Relaxed crystal structures

CaIn (Pm-3m), relaxed in r2SCAN:
{"group": "Pm-3m", "cell": {"a": 3.839}, "sites": [["Ca", "1a", 0, 0, 0], ["In", "1b", 0.5, 0.5, 0.5]]}

YGa (Pm-3m), relaxed in r2SCAN:
{"group": "Pm-3m", "cell": {"a": 3.566}, "sites": [["Y", "1a", 0, 0, 0], ["Ga", "1b", 0.5, 0.5, 0.5]]}

BaIn (Pm-3m), relaxed in r2SCAN:
{"group": "Pm-3m", "cell": {"a": 4.265}, "sites": [["Ba", "1a", 0, 0, 0], ["In", "1b", 0.5, 0.5, 0.5]]}

BaRhIn3 (Pm-3m), relaxed in r2SCAN:
{"group": "Pm-3m", "cell": {"a": 5.175}, "sites": [["Ba", "1a", 0, 0, 0], ["Rh", "1b", 0.5, 0.5, 0.5], ["In", "3c", 0, 0.5, 0.5]]}

La4In3Te (Pm-3m), relaxed in r2SCAN:
{"group": "Pm-3m", "cell": {"a": 6.585}, "sites": [["Te", "1a", 0, 0, 0], ["In", "3c", 0, 0.5, 0.5], ["La", "1b", 0.5, 0.5, 0.5], ["La", "3d", 0.5, 0, 0]]}

KRhIn3 (Pm-3m), relaxed in r2SCAN:
{"group": "Pm-3m", "cell": {"a": 5.18}, "sites": [["K", "1a", 0, 0, 0], ["Rh", "1b", 0.5, 0.5, 0.5], ["In", "3c", 0, 0.5, 0.5]]}
